Relaxed structures from a DFT study of H at the coincidence interface of Rh(111) with TiN(001)

They can include metastable forms and reference structures, such as a clean host or a free molecule. Learned potentials proposed many of the starting structures, and made any amorphous part.

A periodic cell (HN44Rh96Ti44), relaxed in r2SCAN with the first 38 atoms held:
185
Lattice="-2.6874 9.3093 0 -10.7495 0 0 0.4083 1.3822 21.9983" pbc="T T T"
N -6.881 10.196 18.382
Ti -6.222 1.343 18.542
N -8.317 1.757 18.542
N -1.761 2.547 18.546
Ti -3.831 2.932 18.534
N -5.904 3.469 18.491
Ti -7.936 3.831 18.547
N -10.029 4.297 18.529
N -3.457 5.067 18.523
Ti -5.543 5.539 18.524
N -7.606 6.022 18.494
N -11.761 6.814 18.474
N -5.158 7.612 18.507
Ti -7.256 8.15 18.543
N -9.307 8.539 18.509
Ti -4.852 9.744 18.547
Ti -10.439 2.173 18.62
Ti -1.404 4.754 18.635
Ti -9.648 6.369 18.592
Ti -3.11 7.27 18.577
Ti -11.348 8.917 18.623
N -2.752 9.334 18.558
Rh -2.211 2.111 20.636
Rh -3.568 4.478 20.612
Rh -7.611 6.613 20.608
Rh -4.902 6.829 20.635
Rh -8.946 8.991 20.632
Rh -7.676 2.021 20.659
Rh -6.253 4.283 20.658
Rh -3.489 9.085 20.696
Rh -4.891 2.052 20.825
Rh -9.053 4.38 20.77
Rh -6.227 9.084 20.819
Rh -2.175 6.724 20.885
Rh -10.283 2.064 21.022
Rh -0.878 4.394 21.004
Rh -10.323 6.718 20.964
Rh -11.631 9.037 21.001
Rh -6.682 4.538 0.896
Rh -8.04 6.862 0.939
Rh -8.041 2.222 0.955
Rh -5.337 2.234 0.953
Rh -2.68 2.236 1.02
Rh -9.359 4.559 1.04
Rh -4.01 4.588 0.955
Rh -5.334 6.907 0.97
Rh -9.395 9.19 0.953
Rh -6.682 9.223 0.983
Rh -10.691 2.23 1.149
Rh -1.296 4.549 1.147
Rh -10.691 6.899 1.114
Rh -2.651 6.874 1.1
Rh -12.031 9.224 1.137
Rh -4.011 9.205 1.052
Rh -5.354 3.78 3.127
Rh -6.692 6.098 3.142
Rh -1.324 1.45 3.223
Rh -6.681 1.455 3.17
Rh -4.022 1.452 3.164
Rh -8.008 3.783 3.184
Rh -2.682 3.78 3.208
Rh -9.343 6.112 3.236
Rh -4.025 6.107 3.189
Rh -8.034 8.43 3.174
Rh -5.366 8.433 3.179
Rh -2.649 8.432 3.238
Rh -9.334 1.463 3.267
Rh -10.684 3.787 3.268
Rh -12.04 6.11 3.261
Rh -10.684 8.442 3.263
Rh -10.7 0.686 5.388
Rh -5.366 0.675 5.398
Rh -2.675 0.673 5.352
Rh -6.697 3.002 5.413
Rh -4.029 3.001 5.352
Rh -1.304 3.005 5.368
Rh -8.029 5.332 5.44
Rh -5.371 5.332 5.355
Rh -2.652 5.327 5.36
Rh -12.034 7.672 5.428
Rh -6.716 7.662 5.371
Rh -4.002 7.653 5.356
Rh -8.002 0.686 5.461
Rh -9.346 3.016 5.451
Rh -10.689 5.347 5.451
Rh -9.361 7.664 5.483
Rh -10.717 2.236 7.543
Rh -2.659 2.231 7.49
Rh -1.314 4.55 7.527
Rh -4.005 4.564 7.483
Rh -5.358 6.905 7.496
Rh -2.655 6.873 7.512
Rh -6.706 9.22 7.542
Rh -4.006 9.207 7.49
Rh -5.356 2.223 7.571
Rh -6.693 4.547 7.601
Rh -12.045 9.229 7.58
Rh -7.995 2.242 7.715
Rh -9.349 4.575 7.706
Rh -10.706 6.91 7.681
Rh -8.034 6.88 7.677
Rh -9.356 9.205 7.774
Rh -1.31 1.449 9.72
Rh -3.959 1.466 9.704
Rh -5.29 3.774 9.73
Rh -2.659 3.765 9.698
Rh -12.077 6.052 9.746
Rh -4.063 6.075 9.677
Rh -5.335 8.435 9.685
Rh -2.693 8.489 9.689
Rh -9.43 1.447 9.767
Rh -10.79 3.745 9.751
Rh -6.644 6.087 9.771
Rh -7.94 8.391 10.018
Rh -10.797 8.469 10.02
Rh -6.64 1.429 10.078
Rh -8.044 3.769 10.09
Rh -9.42 6.122 10.085
H -2.688 6.839 10.419
Ti -1.737 2.625 11.991
Ti -3.446 5.069 12.007
Ti -5.116 7.57 12.023
Ti -2.751 9.43 12.049
Ti -4.133 0.836 12.076
Ti -8.378 1.745 12.114
Ti -5.877 3.418 12.103
Ti -10.082 4.27 12.095
Ti -7.599 5.962 12.123
N -6.276 1.325 12.19
N -7.977 3.85 12.207
N -9.681 6.369 12.201
Ti -11.806 6.846 12.157
N -7.25 8.08 12.169
Ti -9.336 8.519 12.165
N -11.392 8.911 12.182
N -10.431 2.177 12.324
N -3.808 2.998 12.313
N -1.389 4.699 12.34
N -5.514 5.517 12.303
N -4.788 9.771 12.292
N -3.09 7.227 12.38
N -6.872 10.192 14.245
Ti -6.271 1.324 14.292
N -8.346 1.735 14.275
Ti -10.429 2.167 14.331
N -1.742 2.579 14.318
Ti -3.8 2.991 14.293
N -5.897 3.424 14.271
Ti -7.984 3.849 14.311
N -10.056 4.279 14.291
Ti -1.382 4.707 14.316
N -3.451 5.109 14.321
Ti -5.522 5.536 14.304
N -7.609 5.966 14.267
Ti -9.685 6.375 14.307
N -11.759 6.814 14.29
Ti -3.097 7.246 14.325
N -5.167 7.655 14.279
Ti -7.237 8.084 14.29
N -9.323 8.507 14.262
Ti -11.408 8.93 14.322
N -2.719 9.355 14.299
Ti -4.78 9.764 14.291
N -6.269 1.324 16.415
Ti -8.346 1.733 16.413
Ti -1.74 2.578 16.449
N -3.818 3.001 16.439
Ti -5.9 3.446 16.389
N -7.976 3.859 16.433
Ti -10.051 4.274 16.442
Ti -3.443 5.101 16.449
N -5.528 5.542 16.44
Ti -7.614 6 16.393
N -9.682 6.399 16.438
Ti -11.757 6.817 16.433
Ti -5.162 7.636 16.411
N -7.241 8.088 16.417
Ti -9.32 8.525 16.379
Ti -2.721 9.356 16.444
N -4.795 9.765 16.443
Ti -6.87 10.186 16.362
N -10.417 2.158 16.484
N -1.374 4.687 16.484
N -3.087 7.229 16.474
N -11.397 8.938 16.456

A periodic cell (HN44Rh96Ti44), relaxed in r2SCAN with the first 38 atoms held:
185
Lattice="-2.6874 9.3093 0 -10.7495 0 0 0.4083 1.3822 21.9983" pbc="T T T"
N -6.881 10.196 18.382
Ti -6.222 1.343 18.542
N -8.317 1.757 18.542
N -1.761 2.547 18.546
Ti -3.831 2.932 18.534
N -5.904 3.469 18.491
Ti -7.936 3.831 18.547
N -10.029 4.297 18.529
N -3.457 5.067 18.523
Ti -5.543 5.539 18.524
N -7.606 6.022 18.494
N -11.761 6.814 18.474
N -5.158 7.612 18.507
Ti -7.256 8.15 18.543
N -9.307 8.539 18.509
Ti -4.852 9.744 18.547
Ti -10.439 2.173 18.62
Ti -1.404 4.754 18.635
Ti -9.648 6.369 18.592
Ti -3.11 7.27 18.577
Ti -11.348 8.917 18.623
N -2.752 9.334 18.558
Rh -2.211 2.111 20.636
Rh -3.568 4.478 20.612
Rh -7.611 6.613 20.608
Rh -4.902 6.829 20.635
Rh -8.946 8.991 20.632
Rh -7.676 2.021 20.659
Rh -6.253 4.283 20.658
Rh -3.489 9.085 20.696
Rh -4.891 2.052 20.825
Rh -9.053 4.38 20.77
Rh -6.227 9.084 20.819
Rh -2.175 6.724 20.885
Rh -10.283 2.064 21.022
Rh -0.878 4.394 21.004
Rh -10.323 6.718 20.964
Rh -11.631 9.037 21.001
Rh -6.686 4.528 0.896
Rh -8.043 6.852 0.937
Rh -8.046 2.211 0.955
Rh -5.341 2.225 0.956
Rh -2.682 2.227 1.02
Rh -9.363 4.549 1.041
Rh -4.014 4.578 0.954
Rh -5.337 6.898 0.971
Rh -9.399 9.181 0.953
Rh -6.686 9.214 0.984
Rh -1.3 4.541 1.148
Rh -10.695 6.89 1.115
Rh -2.655 6.866 1.097
Rh -12.036 9.215 1.14
Rh -4.014 9.196 1.052
Rh -10.696 2.221 1.153
Rh -5.358 3.767 3.127
Rh -6.697 6.085 3.139
Rh -6.687 1.441 3.17
Rh -4.026 1.438 3.166
Rh -1.328 1.436 3.229
Rh -8.013 3.77 3.183
Rh -2.686 3.766 3.209
Rh -9.349 6.098 3.236
Rh -4.03 6.094 3.186
Rh -8.04 8.416 3.174
Rh -5.37 8.42 3.181
Rh -2.655 8.418 3.239
Rh -9.341 1.448 3.273
Rh -10.69 3.772 3.271
Rh -12.045 6.096 3.26
Rh -10.689 8.428 3.265
Rh -10.709 0.664 5.397
Rh -5.373 0.656 5.396
Rh -2.678 0.652 5.359
Rh -6.702 2.984 5.407
Rh -4.034 2.985 5.355
Rh -1.31 2.989 5.375
Rh -8.034 5.316 5.436
Rh -5.377 5.314 5.353
Rh -2.663 5.313 5.357
Rh -12.043 7.647 5.424
Rh -6.721 7.643 5.372
Rh -4.01 7.633 5.356
Rh -8.014 0.661 5.47
Rh -9.352 2.998 5.454
Rh -10.697 5.33 5.452
Rh -9.369 7.644 5.488
Rh -2.667 2.211 7.492
Rh -4.015 4.548 7.489
Rh -1.33 4.533 7.523
Rh -2.663 6.85 7.517
Rh -5.366 6.876 7.496
Rh -6.716 9.197 7.539
Rh -4.005 9.179 7.508
Rh -10.724 2.211 7.551
Rh -5.365 2.203 7.566
Rh -6.699 4.527 7.599
Rh -12.072 9.181 7.588
Rh -7.997 2.222 7.696
Rh -9.352 4.555 7.691
Rh -10.715 6.884 7.695
Rh -8.039 6.858 7.684
Rh -9.364 9.183 7.768
Rh -9.369 1.381 9.74
Rh -3.977 1.444 9.693
Rh -1.363 1.392 9.734
Rh -10.788 3.8 9.729
Rh -5.297 3.756 9.73
Rh -2.673 3.752 9.703
Rh -4.029 6.075 9.685
Rh -5.343 8.398 9.678
Rh -6.641 6.058 9.777
Rh -1.404 6.053 9.761
Rh -2.702 8.384 9.753
Rh -10.809 8.426 10.017
Rh -7.944 8.365 10.021
Rh -6.648 1.403 10.076
Rh -8.047 3.749 10.09
Rh -9.435 6.102 10.094
H -10.761 2.209 10.423
Ti -3.437 5.084 11.96
Ti -5.109 7.584 12.01
Ti -4.129 0.842 12.073
Ti -8.383 1.757 12.117
Ti -1.74 2.639 12.064
Ti -5.875 3.423 12.106
Ti -10.076 4.271 12.119
Ti -7.603 5.971 12.118
Ti -11.807 6.848 12.096
Ti -2.74 9.446 12.082
N -6.275 1.332 12.192
N -7.975 3.855 12.209
N -9.679 6.371 12.203
N -7.251 8.086 12.166
Ti -9.338 8.536 12.165
N -11.386 8.923 12.182
N -3.805 3.004 12.309
N -1.383 4.706 12.338
N -5.511 5.526 12.296
N -3.083 7.235 12.305
N -4.786 9.781 12.288
N -10.426 2.191 12.409
N -6.871 10.199 14.246
Ti -6.27 1.327 14.293
N -8.339 1.739 14.287
N -1.745 2.588 14.319
Ti -3.806 3.005 14.294
N -5.896 3.431 14.27
Ti -7.976 3.858 14.318
N -10.055 4.29 14.302
Ti -1.385 4.726 14.317
N -3.449 5.12 14.317
Ti -5.518 5.547 14.294
N -7.608 5.973 14.265
Ti -9.689 6.384 14.304
N -11.762 6.823 14.279
Ti -3.093 7.243 14.298
N -5.161 7.659 14.269
Ti -7.236 8.085 14.286
N -9.321 8.512 14.261
Ti -11.407 8.926 14.32
N -2.718 9.354 14.295
Ti -4.78 9.765 14.294
Ti -10.423 2.179 14.361
N -6.267 1.326 16.415
Ti -8.345 1.735 16.42
Ti -1.744 2.583 16.446
N -3.819 3.005 16.438
Ti -5.898 3.45 16.388
N -7.974 3.862 16.436
Ti -10.05 4.281 16.445
Ti -3.444 5.109 16.449
N -5.527 5.546 16.437
Ti -7.612 6.004 16.393
N -9.683 6.403 16.436
Ti -11.76 6.82 16.436
Ti -5.159 7.638 16.406
N -7.239 8.09 16.415
Ti -9.32 8.527 16.378
Ti -2.721 9.353 16.439
N -4.795 9.766 16.442
Ti -6.867 10.186 16.361
N -10.416 2.16 16.501
N -1.375 4.694 16.484
N -3.086 7.231 16.46
N -11.396 8.939 16.456

A periodic cell (HN44Rh96Ti44), relaxed in r2SCAN with the first 38 atoms held:
185
Lattice="-2.6874 9.3093 0 -10.7495 0 0 0.4083 1.3822 21.9983" pbc="T T T"
N -6.881 10.196 18.382
Ti -6.222 1.343 18.542
N -8.317 1.757 18.542
N -1.761 2.547 18.546
Ti -3.831 2.932 18.534
N -5.904 3.469 18.491
Ti -7.936 3.831 18.547
N -10.029 4.297 18.529
N -3.457 5.067 18.523
Ti -5.543 5.539 18.524
N -7.606 6.022 18.494
N -11.761 6.814 18.474
N -5.158 7.612 18.507
Ti -7.256 8.15 18.543
N -9.307 8.539 18.509
Ti -4.852 9.744 18.547
Ti -10.439 2.173 18.62
Ti -1.404 4.754 18.635
Ti -9.648 6.369 18.592
Ti -3.11 7.27 18.577
Ti -11.348 8.917 18.623
N -2.752 9.334 18.558
Rh -2.211 2.111 20.636
Rh -3.568 4.478 20.612
Rh -7.611 6.613 20.608
Rh -4.902 6.829 20.635
Rh -8.946 8.991 20.632
Rh -7.676 2.021 20.659
Rh -6.253 4.283 20.658
Rh -3.489 9.085 20.696
Rh -4.891 2.052 20.825
Rh -9.053 4.38 20.77
Rh -6.227 9.084 20.819
Rh -2.175 6.724 20.885
Rh -10.283 2.064 21.022
Rh -0.878 4.394 21.004
Rh -10.323 6.718 20.964
Rh -11.631 9.037 21.001
Rh -6.687 4.528 0.892
Rh -8.046 6.853 0.936
Rh -8.047 2.212 0.952
Rh -5.343 2.224 0.956
Rh -2.684 2.228 1.021
Rh -9.364 4.551 1.042
Rh -4.015 4.579 0.954
Rh -5.339 6.899 0.97
Rh -9.402 9.181 0.951
Rh -6.687 9.215 0.984
Rh -1.302 4.542 1.147
Rh -10.697 6.892 1.117
Rh -2.656 6.867 1.098
Rh -12.037 9.216 1.14
Rh -4.014 9.197 1.052
Rh -10.697 2.222 1.152
Rh -5.362 3.767 3.126
Rh -6.7 6.085 3.136
Rh -6.692 1.441 3.168
Rh -4.029 1.439 3.164
Rh -1.33 1.437 3.227
Rh -8.017 3.77 3.181
Rh -2.688 3.767 3.21
Rh -9.352 6.1 3.237
Rh -4.031 6.094 3.185
Rh -8.043 8.417 3.171
Rh -5.372 8.421 3.18
Rh -2.656 8.42 3.241
Rh -9.344 1.448 3.272
Rh -10.692 3.776 3.268
Rh -12.048 6.098 3.263
Rh -10.693 8.429 3.269
Rh -5.378 5.306 5.34
Rh -10.71 0.665 5.397
Rh -5.378 0.658 5.389
Rh -2.679 0.653 5.357
Rh -9.352 3.002 5.446
Rh -6.711 2.984 5.4
Rh -4.035 2.983 5.355
Rh -1.312 2.99 5.373
Rh -8.04 5.318 5.435
Rh -2.661 5.312 5.362
Rh -6.725 7.643 5.365
Rh -4.008 7.634 5.355
Rh -12.046 7.655 5.437
Rh -8.019 0.664 5.479
Rh -10.701 5.332 5.455
Rh -9.374 7.647 5.488
Rh -10.716 2.223 7.534
Rh -2.67 2.21 7.492
Rh -4.019 4.545 7.486
Rh -1.325 4.533 7.532
Rh -5.37 6.86 7.472
Rh -2.667 6.85 7.522
Rh -6.72 9.197 7.525
Rh -4.008 9.178 7.508
Rh -5.374 2.205 7.556
Rh -6.706 4.524 7.589
Rh -12.075 9.194 7.613
Rh -8.008 2.22 7.721
Rh -9.36 4.556 7.708
Rh -10.721 6.886 7.7
Rh -8.045 6.858 7.677
Rh -9.371 9.184 7.773
Rh -5.359 8.342 9.64
Rh -4.023 1.461 9.68
Rh -1.279 1.451 9.702
Rh -10.805 3.737 9.746
Rh -5.311 3.763 9.724
Rh -2.672 3.76 9.707
Rh -4.035 6.071 9.681
Rh -9.451 1.419 9.773
Rh -1.406 6.05 9.762
Rh -6.657 6.053 9.77
Rh -2.711 8.386 9.778
Rh -10.823 8.448 10.031
Rh -7.973 8.364 10.003
Rh -6.665 1.411 10.074
Rh -8.071 3.747 10.091
Rh -9.451 6.101 10.093
H -5.4 9.946 10.398
Ti -1.73 2.629 12.007
Ti -3.434 5.081 11.965
Ti -5.11 7.585 12.011
Ti -8.376 1.754 12.118
Ti -5.871 3.421 12.095
Ti -10.077 4.27 12.101
Ti -7.6 5.98 12.118
Ti -11.806 6.852 12.088
Ti -2.754 9.452 12.073
Ti -4.14 0.846 12.162
N -6.271 1.332 12.192
N -7.971 3.858 12.207
N -9.677 6.374 12.201
N -7.244 8.09 12.177
Ti -9.331 8.535 12.164
N -11.385 8.921 12.181
N -10.428 2.188 12.325
N -3.803 3.002 12.313
N -1.381 4.702 12.337
N -5.508 5.531 12.297
N -3.086 7.232 12.304
N -4.785 9.775 12.365
Ti -6.279 1.333 14.299
N -8.344 1.741 14.277
Ti -10.425 2.177 14.339
N -1.739 2.589 14.325
Ti -3.796 3.01 14.295
N -5.895 3.43 14.27
Ti -7.978 3.86 14.31
N -10.054 4.284 14.291
Ti -1.381 4.722 14.309
N -3.447 5.119 14.316
Ti -5.517 5.543 14.295
N -7.607 5.971 14.266
Ti -9.692 6.38 14.301
N -11.761 6.821 14.277
Ti -3.09 7.242 14.299
N -5.16 7.654 14.282
Ti -7.236 8.075 14.296
N -9.321 8.511 14.263
Ti -11.407 8.923 14.316
N -2.713 9.355 14.298
Ti -4.773 9.762 14.317
N -6.874 10.201 14.26
N -6.269 1.327 16.418
Ti -8.345 1.736 16.413
N -3.818 3.006 16.44
Ti -5.899 3.452 16.39
N -7.975 3.862 16.433
Ti -10.05 4.278 16.441
Ti -3.442 5.107 16.449
N -5.526 5.545 16.438
Ti -7.613 6.004 16.392
N -9.683 6.402 16.435
Ti -11.759 6.819 16.436
Ti -5.158 7.634 16.412
N -7.24 8.088 16.421
Ti -9.322 8.526 16.38
Ti -2.718 9.355 16.441
Ti -6.872 10.188 16.358
N -10.415 2.161 16.486
Ti -1.738 2.585 16.451
N -1.373 4.692 16.481
N -3.084 7.23 16.461
N -11.396 8.939 16.453
N -4.792 9.767 16.456

A periodic cell (HN44Rh96Ti44), relaxed in r2SCAN with the first 38 atoms held:
185
Lattice="-2.6874 9.3093 0 -10.7495 0 0 0.4083 1.3822 21.9983" pbc="T T T"
N -6.881 10.196 18.382
Ti -6.222 1.343 18.542
N -8.317 1.757 18.542
N -1.761 2.547 18.546
Ti -3.831 2.932 18.534
N -5.904 3.469 18.491
Ti -7.936 3.831 18.547
N -10.029 4.297 18.529
N -3.457 5.067 18.523
Ti -5.543 5.539 18.524
N -7.606 6.022 18.494
N -11.761 6.814 18.474
N -5.158 7.612 18.507
Ti -7.256 8.15 18.543
N -9.307 8.539 18.509
Ti -4.852 9.744 18.547
Ti -10.439 2.173 18.62
Ti -1.404 4.754 18.635
Ti -9.648 6.369 18.592
Ti -3.11 7.27 18.577
Ti -11.348 8.917 18.623
N -2.752 9.334 18.558
Rh -2.211 2.111 20.636
Rh -3.568 4.478 20.612
Rh -7.611 6.613 20.608
Rh -4.902 6.829 20.635
Rh -8.946 8.991 20.632
Rh -7.676 2.021 20.659
Rh -6.253 4.283 20.658
Rh -3.489 9.085 20.696
Rh -4.891 2.052 20.825
Rh -9.053 4.38 20.77
Rh -6.227 9.084 20.819
Rh -2.175 6.724 20.885
Rh -10.283 2.064 21.022
Rh -0.878 4.394 21.004
Rh -10.323 6.718 20.964
Rh -11.631 9.037 21.001
Rh -6.693 4.527 0.896
Rh -8.052 6.85 0.932
Rh -9.407 9.181 0.95
Rh -8.053 2.211 0.953
Rh -5.348 2.224 0.956
Rh -2.688 2.228 1.021
Rh -9.371 4.549 1.041
Rh -4.02 4.579 0.955
Rh -5.344 6.898 0.972
Rh -6.691 9.214 0.983
Rh -1.307 4.542 1.148
Rh -10.704 6.891 1.118
Rh -2.661 6.867 1.098
Rh -12.044 9.215 1.143
Rh -4.019 9.197 1.051
Rh -10.703 2.222 1.154
Rh -5.369 3.766 3.127
Rh -6.709 6.085 3.138
Rh -6.699 1.44 3.167
Rh -4.035 1.438 3.166
Rh -1.337 1.435 3.229
Rh -8.026 3.768 3.181
Rh -2.696 3.767 3.211
Rh -9.362 6.099 3.234
Rh -4.04 6.094 3.188
Rh -8.05 8.415 3.164
Rh -5.38 8.419 3.179
Rh -2.665 8.419 3.243
Rh -9.352 1.448 3.277
Rh -10.701 3.773 3.273
Rh -12.057 6.098 3.262
Rh -10.702 8.429 3.27
Rh -5.391 5.315 5.348
Rh -5.387 0.65 5.379
Rh -10.722 0.665 5.404
Rh -2.688 0.651 5.359
Rh -6.723 2.98 5.4
Rh -4.044 2.984 5.353
Rh -1.323 2.986 5.377
Rh -8.058 5.316 5.423
Rh -2.671 5.311 5.363
Rh -6.734 7.641 5.366
Rh -4.02 7.635 5.36
Rh -12.057 7.656 5.437
Rh -8.029 0.663 5.481
Rh -9.37 2.996 5.462
Rh -10.712 5.331 5.452
Rh -9.387 7.646 5.485
Rh -5.381 2.186 7.534
Rh -2.683 2.209 7.501
Rh -4.039 4.543 7.484
Rh -1.335 4.531 7.527
Rh -5.38 6.874 7.499
Rh -2.678 6.851 7.52
Rh -6.733 9.193 7.526
Rh -4.022 9.178 7.512
Rh -10.743 2.211 7.561
Rh -6.73 4.535 7.565
Rh -12.083 9.198 7.619
Rh -8.022 2.219 7.726
Rh -9.374 4.554 7.712
Rh -10.735 6.885 7.702
Rh -8.062 6.86 7.665
Rh -9.383 9.181 7.775
Rh -4.002 1.425 9.681
Rh -1.342 1.416 9.747
Rh -5.407 3.71 9.658
Rh -2.654 3.723 9.696
Rh -4.047 6.118 9.686
Rh -1.408 6.052 9.749
Rh -5.373 8.407 9.678
Rh -9.472 1.419 9.789
Rh -10.817 3.733 9.751
Rh -6.683 6.063 9.756
Rh -2.728 8.391 9.761
Rh -10.839 8.446 10.039
Rh -7.972 8.365 10.007
Rh -6.676 1.395 10.077
Rh -8.09 3.748 10.095
Rh -9.464 6.099 10.098
H -4.099 4.51 10.424
Ti -1.731 2.636 12.001
Ti -5.112 7.58 11.992
Ti -4.125 0.851 12.074
Ti -8.37 1.759 12.115
Ti -5.859 3.424 12.102
Ti -10.082 4.271 12.117
Ti -7.588 5.964 12.119
Ti -11.794 6.847 12.081
Ti -2.745 9.439 12.078
N -6.267 1.332 12.191
N -7.965 3.855 12.211
Ti -3.41 5.114 12.207
N -9.671 6.374 12.205
N -7.243 8.084 12.171
Ti -9.329 8.531 12.164
N -11.378 8.919 12.178
N -10.423 2.185 12.324
N -3.802 2.994 12.339
N -1.372 4.71 12.335
N -5.514 5.528 12.321
N -3.077 7.236 12.311
N -4.783 9.782 12.288
N -6.868 10.193 14.249
Ti -6.269 1.328 14.294
N -8.339 1.739 14.276
Ti -10.422 2.166 14.335
N -1.734 2.584 14.321
Ti -3.795 2.977 14.305
N -5.893 3.429 14.277
Ti -7.979 3.853 14.312
N -10.047 4.281 14.294
Ti -1.358 4.716 14.333
N -3.442 5.123 14.319
Ti -5.532 5.551 14.309
N -7.607 5.973 14.27
Ti -9.684 6.385 14.303
N -11.755 6.823 14.282
Ti -3.085 7.266 14.311
N -5.157 7.661 14.276
Ti -7.231 8.09 14.288
N -9.317 8.511 14.261
Ti -11.398 8.925 14.317
N -2.713 9.36 14.29
Ti -4.777 9.768 14.292
N -6.266 1.326 16.416
Ti -8.342 1.737 16.415
N -3.815 3.001 16.445
Ti -5.896 3.448 16.39
N -7.972 3.861 16.435
Ti -10.049 4.279 16.44
Ti -3.44 5.106 16.427
N -5.528 5.547 16.444
Ti -7.61 6.002 16.396
N -9.68 6.403 16.436
Ti -11.756 6.821 16.438
Ti -5.159 7.64 16.412
N -7.238 8.089 16.417
Ti -9.319 8.527 16.38
Ti -2.717 9.354 16.437
N -4.792 9.767 16.442
Ti -6.867 10.189 16.364
N -10.414 2.16 16.484
Ti -1.736 2.579 16.45
N -1.369 4.691 16.485
N -3.083 7.235 16.463
N -11.394 8.94 16.453
